Relaxed structures: InOCl on Sb2Te3

In the stack, the two sheets are strained by up to about 3% to share a cell.

The stack (Cl22In22O22Sb20Te30), relaxed in r2SCAN+rVV10:
116
Lattice="8.714 0 0 -2.7022 18.1487 0 0 0 30.4865" pbc="T T F"
Te 2.114 3.579 7.005
Te 6.469 3.582 7.006
Te -0.172 7.21 7.006
Te 4.186 7.211 7.006
Te 1.9 10.836 7.006
Te 6.255 10.84 7.007
Te -0.384 14.465 7.006
Te 3.973 14.468 7.007
Te -2.667 18.098 7.006
Te 1.692 18.096 7.007
Sb -0.054 2.391 8.704
Sb 4.299 2.396 8.702
Sb 2.019 6.025 8.705
Sb 6.374 6.022 8.7
Sb -0.259 9.652 8.706
Sb 4.09 9.656 8.702
Sb 1.811 13.286 8.707
Sb 6.171 13.281 8.702
Sb -0.47 16.912 8.708
Sb 3.883 16.912 8.701
Te 2.146 1.203 10.683
Te 6.508 1.211 10.689
Te -0.137 4.84 10.687
Te 4.219 4.844 10.68
Te 1.928 8.473 10.687
Te 6.291 8.475 10.694
Te -0.354 12.099 10.697
Te 4.002 12.103 10.695
Te 1.722 15.725 10.69
Te 6.082 15.727 10.699
Sb 4.348 0.023 12.684
Sb 8.697 0.021 12.672
Sb 2.061 3.655 12.657
Sb 6.412 3.657 12.667
Sb -0.232 7.288 12.661
Sb 4.134 7.29 12.677
Sb 1.852 10.916 12.688
Sb 6.202 10.915 12.682
Sb -0.432 14.541 12.686
Sb 3.926 14.541 12.698
Te -0.102 2.491 14.349
Te 1.964 6.083 14.349
Te 4.261 2.461 14.37
Te 6.308 6.111 14.366
Te -0.333 9.727 14.368
Te 4.031 9.722 14.392
Te 1.762 13.351 14.397
Te 6.111 13.367 14.395
Te -0.506 16.995 14.373
Te 3.839 16.996 14.393
Cl 4.662 0.174 17.856
Cl 8.373 1.799 17.888
Cl 3.368 3.483 17.87
Cl 7.113 5.105 17.873
Cl 2.108 6.789 17.887
Cl 5.825 8.416 17.856
Cl 0.838 10.083 17.875
Cl 4.537 11.721 17.863
Cl -0.47 13.369 17.859
Cl 3.246 15.017 17.858
Cl -1.769 16.66 17.875
In 0.312 0.165 19.686
In 4.024 1.821 19.669
In 7.741 3.464 19.682
In 2.737 5.123 19.682
In 6.456 6.767 19.669
In 1.458 8.426 19.683
In 5.176 10.069 19.668
In 0.175 11.724 19.672
In 3.889 13.37 19.668
In -1.111 15.015 19.673
In 2.606 16.669 19.667
O 2.17 0.996 20.308
O 5.881 2.642 20.306
O 0.883 4.293 20.312
O 4.598 5.946 20.305
O -0.4 7.594 20.305
O 3.319 9.246 20.308
O 7.033 10.895 20.303
O 2.033 12.546 20.306
O 5.746 14.192 20.306
O 0.747 15.842 20.302
O 4.463 17.49 20.308
O 4.668 0.168 21.049
O 5.817 8.42 21.049
O 4.532 11.719 21.049
O 3.246 15.019 21.049
O 8.383 1.819 21.067
O 3.385 3.468 21.056
O 7.096 5.121 21.055
O 2.099 6.768 21.066
O 0.818 10.073 21.059
O -0.468 13.368 21.054
O -1.749 16.666 21.061
In 6.523 0.993 21.688
In 1.528 2.645 21.694
In 5.24 4.295 21.689
In 0.239 5.943 21.69
In 3.959 7.597 21.687
In -1.04 9.244 21.684
In 2.676 10.898 21.689
In 6.387 12.542 21.688
In 1.39 14.195 21.686
In 5.102 15.841 21.688
In 0.111 17.494 21.688
Cl 2.168 0.993 23.493
Cl 5.883 2.645 23.489
Cl 0.879 4.294 23.495
Cl 4.598 5.945 23.49
Cl -0.4 7.597 23.489
Cl 3.317 9.246 23.492
Cl 7.034 10.894 23.489
Cl 2.032 12.547 23.491
Cl 5.747 14.193 23.489
Cl 0.752 15.844 23.491
Cl 4.466 17.493 23.491
